Relaxed structures from a DFT study of CH2NH adsorbed on Co/Si-terminated CoSi(100)

They can include metastable forms and reference structures, such as a clean host or a free molecule. Learned potentials proposed many of the starting structures, and made any amorphous part.

A slab (CCo48H3NSi48), relaxed in rev-vdW-DF2 with the first 48 atoms held:
101
Lattice="12.4992 0 0 -3.1248 9.3744 0 0 0 25" pbc="T T F"
Co 0 2.219 6
Co 6.25 2.219 6
Co 3.125 5.344 6
Co 9.374 5.344 6
Co 0 8.469 6
Co 6.25 8.469 6
Si 0.983 0 6.055
Si 7.232 0 6.055
Si 4.107 3.125 6.055
Si 10.357 3.125 6.055
Si 0.983 6.25 6.055
Si 7.232 6.25 6.055
Si 4.687 0.58 6.874
Si 10.937 0.58 6.874
Co 2.468 1.562 6.929
Co 8.718 1.562 6.929
Si 1.562 3.704 6.874
Si 7.812 3.704 6.874
Co -0.657 4.687 6.929
Co 5.593 4.687 6.929
Si -1.562 6.829 6.874
Si 4.687 6.829 6.874
Co 2.468 7.812 6.929
Co 8.718 7.812 6.929
Co 4.687 2.468 8.21
Co 10.937 2.468 8.21
Co 1.562 5.593 8.21
Co 7.812 5.593 8.21
Co -1.562 8.718 8.21
Co 4.687 8.718 8.21
Si 0.58 1.562 8.264
Si 6.829 1.562 8.264
Si 3.704 4.687 8.264
Si 9.954 4.687 8.264
Si 0.58 7.812 8.264
Si 6.829 7.812 8.264
Co 5.344 0 9.139
Co 11.594 0 9.139
Si 3.125 0.983 9.084
Si 9.374 0.983 9.084
Co 2.219 3.125 9.139
Co 8.469 3.125 9.139
Si 0 4.107 9.084
Si 6.25 4.107 9.084
Co -0.906 6.25 9.139
Co 5.344 6.25 9.139
Si 3.125 7.232 9.084
Si 9.374 7.232 9.084
Co 0.017 2.214 10.417
Co 6.253 2.214 10.418
Co 3.136 5.345 10.429
Co 9.387 5.338 10.424
Co 0.012 8.464 10.424
Co 6.266 8.482 10.436
Si 7.24 0 10.497
Si 4.103 3.13 10.49
Si 10.353 3.121 10.496
Si 0.983 6.249 10.496
Si 7.234 6.249 10.49
Si -2.139 9.37 10.492
Si 4.683 0.569 11.298
Si 10.969 0.56 11.291
Co 2.484 1.535 11.311
Si 1.566 3.693 11.305
Si 7.82 3.704 11.306
Co -0.642 4.652 11.31
Co 5.604 4.673 11.305
Si -1.552 6.812 11.302
Si 4.693 6.829 11.309
Co 2.49 7.791 11.311
Co 8.74 7.773 11.314
Co 8.731 1.558 11.379
Co 4.721 2.503 12.609
Co 10.978 2.453 12.593
Co 1.605 5.613 12.612
Co 7.851 5.602 12.608
Co -1.51 8.731 12.607
Co 4.751 8.747 12.628
Si 6.817 1.555 12.735
Si 0.611 1.547 12.848
Si 3.729 4.681 12.844
Si 9.975 4.655 12.846
Si 0.616 7.795 12.854
Si 6.872 7.781 12.859
Co 2.211 3.073 13.407
Co -0.912 6.186 13.403
Co 5.328 6.209 13.427
Co 2.214 9.336 13.404
Co 8.498 9.304 13.394
Si 3.223 0.946 13.474
Si 9.529 0.873 13.535
Co 8.435 3.085 13.517
Si 0.086 4.061 13.472
Si 6.31 4.095 13.468
Si 3.218 7.214 13.475
Si 9.484 7.172 13.47
N 8.721 1.743 14.971
H 7.836 1.367 15.331
C 9.064 3.02 15.415
H 10.133 3.234 15.496
H 8.423 3.446 16.189

A slab (CCo48H3NSi48), relaxed in rev-vdW-DF2 with the first 48 atoms held:
101
Lattice="12.4992 0 0 -3.1248 9.3744 0 0 0 25" pbc="T T F"
Co 0 2.219 6
Co 6.25 2.219 6
Co 3.125 5.344 6
Co 9.374 5.344 6
Co 0 8.469 6
Co 6.25 8.469 6
Si 0.983 0 6.055
Si 7.232 0 6.055
Si 4.107 3.125 6.055
Si 10.357 3.125 6.055
Si 0.983 6.25 6.055
Si 7.232 6.25 6.055
Si 4.687 0.58 6.874
Si 10.937 0.58 6.874
Co 2.468 1.562 6.929
Co 8.718 1.562 6.929
Si 1.562 3.704 6.874
Si 7.812 3.704 6.874
Co -0.657 4.687 6.929
Co 5.593 4.687 6.929
Si -1.562 6.829 6.874
Si 4.687 6.829 6.874
Co 2.468 7.812 6.929
Co 8.718 7.812 6.929
Co 4.687 2.468 8.21
Co 10.937 2.468 8.21
Co 1.562 5.593 8.21
Co 7.812 5.593 8.21
Co -1.562 8.718 8.21
Co 4.687 8.718 8.21
Si 0.58 1.562 8.264
Si 6.829 1.562 8.264
Si 3.704 4.687 8.264
Si 9.954 4.687 8.264
Si 0.58 7.812 8.264
Si 6.829 7.812 8.264
Co 5.344 0 9.139
Co 11.594 0 9.139
Si 3.125 0.983 9.084
Si 9.374 0.983 9.084
Co 2.219 3.125 9.139
Co 8.469 3.125 9.139
Si 0 4.107 9.084
Si 6.25 4.107 9.084
Co -0.906 6.25 9.139
Co 5.344 6.25 9.139
Si 3.125 7.232 9.084
Si 9.374 7.232 9.084
Co 0.015 2.231 10.425
Co 6.259 2.217 10.424
Co 3.139 5.34 10.428
Co 9.383 5.338 10.414
Co 0.01 8.462 10.425
Co 6.26 8.466 10.428
Si 7.231 0 10.495
Si 4.111 3.127 10.497
Si 10.363 3.12 10.486
Si 7.232 6.249 10.503
Si 0.986 6.252 10.487
Si -2.143 9.372 10.482
Si 4.692 0.569 11.299
Si 10.938 0.572 11.299
Co 2.481 1.532 11.303
Co 8.73 1.541 11.308
Si 1.58 3.692 11.305
Si 7.81 3.702 11.3
Co -0.639 4.681 11.346
Co 5.624 4.665 11.316
Si -1.562 6.81 11.328
Si 4.691 6.82 11.307
Co 2.483 7.785 11.308
Co 8.722 7.792 11.307
Co 4.734 2.484 12.613
Co 10.992 2.478 12.606
Co 1.599 5.606 12.606
Co 7.897 5.646 12.642
Co -1.549 8.708 12.585
Co 4.729 8.741 12.612
Si 9.979 4.634 12.729
Si 3.738 4.672 12.843
Si 0.595 7.772 12.834
Si 0.626 1.537 12.854
Si 6.859 1.547 12.858
Si 6.851 7.814 12.867
Co 2.234 3.06 13.4
Co 8.461 3.087 13.405
Co 5.335 6.2 13.412
Co 2.197 9.319 13.399
Co 8.453 9.356 13.414
Si 3.209 0.916 13.458
Si 9.457 0.958 13.472
Si 0.131 4.023 13.5
Si 6.358 4.083 13.474
Co -0.85 6.108 13.544
Si 3.211 7.2 13.475
Si 9.388 7.268 13.554
N 10.318 6.463 14.961
H 9.932 5.602 15.366
C -0.91 6.842 15.395
H -0.713 7.915 15.443
H -0.474 6.231 16.19

A slab (CCo48H3NSi48), relaxed in rev-vdW-DF2 with the first 48 atoms held:
101
Lattice="12.4992 0 0 -3.1248 9.3744 0 0 0 25" pbc="T T F"
Co 0 2.219 6
Co 6.25 2.219 6
Co 3.125 5.344 6
Co 9.374 5.344 6
Co 0 8.469 6
Co 6.25 8.469 6
Si 0.983 0 6.055
Si 7.232 0 6.055
Si 4.107 3.125 6.055
Si 10.357 3.125 6.055
Si 0.983 6.25 6.055
Si 7.232 6.25 6.055
Si 4.687 0.58 6.874
Si 10.937 0.58 6.874
Co 2.468 1.562 6.929
Co 8.718 1.562 6.929
Si 1.562 3.704 6.874
Si 7.812 3.704 6.874
Co -0.657 4.687 6.929
Co 5.593 4.687 6.929
Si -1.562 6.829 6.874
Si 4.687 6.829 6.874
Co 2.468 7.812 6.929
Co 8.718 7.812 6.929
Co 4.687 2.468 8.21
Co 10.937 2.468 8.21
Co 1.562 5.593 8.21
Co 7.812 5.593 8.21
Co -1.562 8.718 8.21
Co 4.687 8.718 8.21
Si 0.58 1.562 8.264
Si 6.829 1.562 8.264
Si 3.704 4.687 8.264
Si 9.954 4.687 8.264
Si 0.58 7.812 8.264
Si 6.829 7.812 8.264
Co 5.344 0 9.139
Co 11.594 0 9.139
Si 3.125 0.983 9.084
Si 9.374 0.983 9.084
Co 2.219 3.125 9.139
Co 8.469 3.125 9.139
Si 0 4.107 9.084
Si 6.25 4.107 9.084
Co -0.906 6.25 9.139
Co 5.344 6.25 9.139
Si 3.125 7.232 9.084
Si 9.374 7.232 9.084
Co 0.014 2.216 10.424
Co 6.266 2.213 10.422
Co 3.137 5.338 10.425
Co 9.385 5.34 10.426
Co 0.013 8.482 10.429
Co 6.263 8.466 10.426
Si 0.984 0.006 10.5
Si 4.111 3.124 10.486
Si 10.358 3.118 10.493
Si 7.233 6.248 10.493
Si 0.983 6.251 10.482
Si 4.111 9.372 10.494
Si 4.706 0.568 11.301
Si 10.947 0.57 11.305
Co 8.742 1.536 11.315
Si 1.579 3.691 11.323
Si 7.818 3.692 11.305
Co -0.647 4.662 11.299
Co 5.614 4.659 11.303
Si -1.559 6.821 11.303
Si 4.694 6.816 11.303
Co 2.483 7.782 11.309
Co 8.734 7.786 11.314
Co 2.473 1.568 11.354
Co 4.743 2.482 12.596
Co 10.997 2.49 12.621
Co 1.595 5.605 12.59
Co 7.853 5.611 12.611
Co -1.518 8.731 12.615
Co 4.731 8.733 12.61
Si 6.864 1.542 12.843
Si 3.723 4.651 12.804
Si 9.975 4.674 12.834
Si 0.615 7.784 12.846
Si 6.853 7.787 12.846
Si 0.617 1.536 12.866
Co 8.463 3.071 13.411
Si 0.071 4.079 13.435
Co -0.913 6.195 13.413
Co 5.321 6.187 13.409
Co 2.223 9.314 13.406
Co 8.461 9.321 13.41
Si 3.242 0.91 13.46
Si 9.473 0.944 13.477
Si 6.339 4.068 13.475
Si 3.217 7.182 13.474
Si 9.468 7.19 13.479
Co 2.246 3.022 13.561
N 2.443 3.344 15.44
H 1.816 5.282 15.728
H 2.856 2.562 15.96
C 2.246 4.382 16.177
H 2.505 4.382 17.24

A slab (CCo48H3NSi48), relaxed in rev-vdW-DF2 with the first 48 atoms held:
101
Lattice="12.4992 0 0 -3.1248 9.3744 0 0 0 25" pbc="T T F"
Co 0 2.219 6
Co 6.25 2.219 6
Co 3.125 5.344 6
Co 9.374 5.344 6
Co 0 8.469 6
Co 6.25 8.469 6
Si 0.983 0 6.055
Si 7.232 0 6.055
Si 4.107 3.125 6.055
Si 10.357 3.125 6.055
Si 0.983 6.25 6.055
Si 7.232 6.25 6.055
Si 4.687 0.58 6.874
Si 10.937 0.58 6.874
Co 2.468 1.562 6.929
Co 8.718 1.562 6.929
Si 1.562 3.704 6.874
Si 7.812 3.704 6.874
Co -0.657 4.687 6.929
Co 5.593 4.687 6.929
Si -1.562 6.829 6.874
Si 4.687 6.829 6.874
Co 2.468 7.812 6.929
Co 8.718 7.812 6.929
Co 4.687 2.468 8.21
Co 10.937 2.468 8.21
Co 1.562 5.593 8.21
Co 7.812 5.593 8.21
Co -1.562 8.718 8.21
Co 4.687 8.718 8.21
Si 0.58 1.562 8.264
Si 6.829 1.562 8.264
Si 3.704 4.687 8.264
Si 9.954 4.687 8.264
Si 0.58 7.812 8.264
Si 6.829 7.812 8.264
Co 5.344 0 9.139
Co 11.594 0 9.139
Si 3.125 0.983 9.084
Si 9.374 0.983 9.084
Co 2.219 3.125 9.139
Co 8.469 3.125 9.139
Si 0 4.107 9.084
Si 6.25 4.107 9.084
Co -0.906 6.25 9.139
Co 5.344 6.25 9.139
Si 3.125 7.232 9.084
Si 9.374 7.232 9.084
Co 0.011 2.21 10.427
Co 6.26 2.222 10.428
Co 3.137 5.341 10.427
Co 9.389 5.347 10.435
Co 0.013 8.464 10.42
Co 6.259 8.463 10.423
Si 7.229 0.003 10.49
Si 4.107 3.127 10.495
Si 10.359 3.118 10.488
Si 0.984 6.249 10.494
Si 7.241 6.247 10.496
Si -2.145 9.373 10.49
Si 4.688 0.571 11.301
Si 10.946 0.566 11.316
Co 2.48 1.534 11.312
Co 8.726 1.548 11.295
Si 1.57 3.692 11.301
Si 7.819 3.705 11.311
Co -0.636 4.648 11.308
Co 5.617 4.667 11.314
Si -1.541 6.815 11.289
Si 4.687 6.821 11.301
Co 2.487 7.788 11.313
Co 8.736 7.797 11.36
Co 4.725 2.492 12.611
Co 10.973 2.472 12.612
Co 1.61 5.61 12.607
Co 7.868 5.627 12.639
Co -1.539 8.723 12.597
Co 4.732 8.757 12.615
Si 6.834 7.794 12.749
Si 0.593 1.538 12.828
Si 6.849 1.561 12.84
Si 3.734 4.672 12.846
Si 0.602 7.803 12.85
Si 9.998 4.646 12.854
Si 9.422 0.967 13.449
Co 2.204 3.067 13.409
Co 8.454 3.081 13.428
Co -0.889 6.188 13.379
Co 5.333 6.21 13.408
Co 2.209 9.326 13.401
Si 3.214 0.938 13.469
Si 0.098 4.062 13.469
Si 6.34 4.083 13.479
Si 9.499 7.084 13.527
Si 3.223 7.201 13.476
Co 8.42 9.325 13.558
N 9.104 8.144 15.017
H -2.538 8.547 15.41
C 7.928 8.774 15.424
H 7.037 8.143 15.496
H 11.168 0.154 16.209
